Relaxed structures: F-43m GaP(111)B on R-3m Bi2Te3(0001)

4 cells of GaP(111)B on 3 of Bi2Te3(0001), with [1-10] along [10-10]; the film is strained by −1.0% and −1.0% in the plane and +0.5% along its normal. The learned potential PET-MAD placed the film on the substrate, for up to three pairs of terminations. DFT then relaxed up to 6 Å on each side of the interface, with the rest of the substrate held and the rest of the film rigid, and the same atoms of each slab alone.

The strained slab of F-43m GaP(111)B alone (32 Ga and 32 P atoms), relaxed in r2SCAN+rVV10:
64
Lattice="0 7.6092 0 -6.5898 -3.8046 0 0 0 38.4" pbc="T T F"
Ga -3.127 4.432 7.497
P -5.324 0.629 8.446
P -2.089 2.636 8.682
P -5.202 4.434 8.681
P -2.09 6.231 8.68
Ga -0.93 0.629 9.109
Ga -4.303 -1.138 9.543
Ga -4.303 2.397 9.544
Ga -0.775 4.434 9.544
P -0.931 0.628 11.621
P -4.23 -1.268 11.867
P -4.23 2.524 11.868
P -0.924 4.433 11.868
Ga -6.44 -1.304 12.597
Ga -3.092 0.628 12.597
Ga -6.44 2.561 12.597
Ga -3.128 4.433 12.61
P -6.424 -1.276 14.956
P -3.129 0.626 14.956
P -6.424 2.529 14.956
P -3.129 4.431 14.956
Ga -5.325 0.626 15.756
Ga -2.03 2.529 15.756
Ga -5.325 4.431 15.756
Ga -2.03 6.333 15.756
P -5.326 0.626 18.11
P -2.031 2.529 18.11
P -5.326 4.431 18.11
P -2.031 6.333 18.11
Ga -4.227 -1.276 18.911
Ga -0.932 0.626 18.911
Ga -4.227 2.529 18.911
Ga -0.932 4.431 18.911
P -4.228 -1.276 21.264
P -0.933 0.626 21.264
P -4.228 2.529 21.264
P -0.933 4.431 21.264
Ga -6.424 -1.276 22.065
Ga -3.129 0.626 22.065
Ga -6.424 2.529 22.065
Ga -3.129 4.431 22.065
P -6.424 -1.276 24.418
P -3.129 0.626 24.418
P -6.424 2.529 24.418
P -3.129 4.431 24.418
Ga -5.325 0.626 25.219
Ga -2.03 2.529 25.219
Ga -5.325 4.431 25.219
Ga -2.03 6.333 25.219
P -5.327 0.625 27.576
P -2.037 2.535 27.558
P -5.316 4.43 27.558
P -2.037 6.325 27.559
Ga -0.932 0.626 28.308
Ga -4.223 -1.285 28.403
Ga -4.223 2.535 28.399
Ga -0.943 4.43 28.401
P -0.936 0.622 30.718
P -4.101 -1.507 30.792
P -4.1 2.751 30.787
P -1.197 4.428 30.791
Ga -6.349 -1.143 30.897
Ga -3.289 0.623 30.896
Ga -6.347 2.388 30.897

The interface (18 Bi, 32 Ga, 32 P and 27 Te atoms), relaxed in r2SCAN+rVV10:
109
Lattice="0 7.6092 0 -6.5898 -3.8046 0 0 0 71.68" pbc="T T F"
Te -6.583 -3.8 7.728
Te -4.386 0.005 7.728
Te -2.189 3.81 7.728
Bi -4.386 -2.531 9.435
Bi -6.583 1.273 9.435
Bi -2.19 1.273 9.435
Te -6.586 -1.264 11.499
Te -2.193 -1.264 11.499
Te -4.39 2.54 11.499
Bi -4.393 0 13.536
Bi 0 0 13.536
Bi -2.197 3.805 13.536
Te -4.393 -2.536 15.255
Te -2.197 1.268 15.255
Te 0 5.073 15.255
Te -2.197 -1.268 18.267
Te -4.393 2.536 18.267
Te 0 2.536 18.267
Bi -4.393 0 19.986
Bi 0 0 19.986
Bi -2.197 3.805 19.986
Te -4.393 -2.536 22.024
Te -2.197 1.268 22.024
Te 0 5.073 22.024
Bi -2.197 -1.268 24.063
Bi -4.393 2.536 24.063
Bi 0 2.536 24.063
Te -4.393 0 25.782
Te 0 0 25.782
Te -2.197 3.805 25.782
Te -4.393 -2.536 28.794
Te -2.197 1.268 28.794
Te 0 5.073 28.794
Bi -2.197 -1.268 30.513
Bi -4.393 2.536 30.513
Bi 0 2.536 30.513
Te -4.39 -0.008 32.555
Te -0.006 0.001 32.555
Te -2.191 3.809 32.555
Bi -6.584 1.282 34.608
Bi -2.212 1.263 34.609
Bi -4.382 5.06 34.609
Te 0 2.535 36.283
Te -2.195 6.339 36.299
Te -4.393 2.535 36.365
P -4.452 -1.264 39.182
P -1.034 0.691 39.181
P -1.051 4.363 39.182
Ga -6.572 -1.273 40.208
Ga -3.041 0.235 40.185
Ga -3.053 4.835 40.186
Ga -0.442 6.329 40.185
P -6.571 -1.273 42.536
P -3.29 0.658 42.483
P -6.539 2.53 42.482
P -3.294 4.408 42.483
Ga -5.481 -3.165 43.299
Ga -5.477 0.618 43.299
Ga -2.166 2.534 43.299
Ga -2.177 6.337 43.281
P -5.473 0.63 45.648
P -2.179 2.533 45.648
P -5.473 4.435 45.648
P -2.179 6.337 45.648
Ga -4.375 -1.272 46.449
Ga -1.08 0.63 46.449
Ga -4.375 2.532 46.449
Ga -1.08 4.435 46.449
P -4.375 -1.272 48.802
P -1.08 0.63 48.802
P -4.375 2.533 48.802
P -1.08 4.435 48.802
Ga -6.571 -1.272 49.603
Ga -3.276 0.63 49.603
Ga -6.571 2.533 49.603
Ga -3.276 4.435 49.603
P -6.572 -1.272 51.956
P -3.277 0.63 51.956
P -6.572 2.533 51.956
P -3.277 4.435 51.956
Ga -5.473 0.63 52.757
Ga -2.178 2.532 52.757
Ga -5.473 4.435 52.757
Ga -2.178 6.337 52.757
P -5.473 0.63 55.11
P -2.179 2.533 55.11
P -5.473 4.435 55.11
P -2.179 6.337 55.11
Ga -4.375 -1.272 55.911
Ga -1.08 0.63 55.911
Ga -4.375 2.532 55.911
Ga -1.08 4.435 55.911
P -1.082 0.627 58.225
P -4.343 -1.33 58.276
P -4.339 2.585 58.275
P -1.148 4.431 58.273
Ga -6.565 -1.262 58.944
Ga -3.292 0.627 58.947
Ga -6.562 2.512 58.94
Ga -3.276 4.434 59.364
P -3.252 0.624 61.279
P -0.001 2.511 61.276
P -0.001 6.356 61.274
Ga -5.474 0.63 61.59
P -3.284 4.432 61.919
Ga -5.721 -3.176 62.386
Ga -2.061 -1.069 62.393
Ga -2.062 2.322 62.396
P -1.083 0.628 63.925

The strained slab of F-43m GaP(111)B alone (32 Ga and 32 P atoms), relaxed in r2SCAN+rVV10:
64
Lattice="0 7.6092 0 -6.5898 -3.8046 0 0 0 38.4" pbc="T T F"
P -4.447 -1.271 6.845
P -1.04 0.696 6.844
P -1.041 4.37 6.845
Ga -6.569 -1.271 7.873
Ga -3.045 0.233 7.851
Ga -3.045 4.834 7.851
Ga -0.44 6.338 7.851
P -6.57 -1.271 10.206
P -3.293 0.663 10.153
P -6.533 2.533 10.153
P -3.293 4.404 10.153
Ga -2.177 6.338 10.945
Ga -5.48 -3.16 10.97
Ga -5.48 0.617 10.971
Ga -2.161 2.533 10.97
P -5.473 0.63 13.319
P -2.178 2.533 13.319
P -5.473 4.435 13.319
P -2.178 6.337 13.319
Ga -4.374 -1.272 14.119
Ga -1.079 0.63 14.119
Ga -4.374 2.532 14.119
Ga -1.079 4.435 14.119
P -4.375 -1.272 16.473
P -1.08 0.63 16.473
P -4.375 2.533 16.473
P -1.08 4.435 16.473
Ga -6.571 -1.272 17.273
Ga -3.276 0.63 17.273
Ga -6.571 2.532 17.273
Ga -3.276 4.435 17.273
P -6.571 -1.272 19.627
P -3.276 0.63 19.627
P -6.571 2.533 19.627
P -3.276 4.435 19.627
Ga -5.472 0.63 20.427
Ga -2.177 2.533 20.427
Ga -5.472 4.435 20.427
Ga -2.177 6.337 20.427
P -5.473 0.63 22.781
P -2.178 2.533 22.781
P -5.473 4.435 22.781
P -2.178 6.337 22.781
Ga -4.374 -1.272 23.582
Ga -1.079 0.63 23.582
Ga -4.374 2.532 23.582
Ga -1.079 4.435 23.582
P -4.342 -1.33 25.947
P -1.082 0.627 25.896
P -4.339 2.585 25.946
P -1.147 4.431 25.944
Ga -6.564 -1.262 26.615
Ga -3.291 0.627 26.618
Ga -6.562 2.512 26.611
Ga -3.276 4.434 27.035
P -3.251 0.624 28.95
P 0 2.511 28.947
P 0 6.356 28.945
Ga -5.473 0.63 29.261
P -3.283 4.432 29.59
Ga -5.721 -3.176 30.057
Ga -2.06 -1.069 30.064
Ga -2.062 2.322 30.067
P -1.082 0.628 31.596
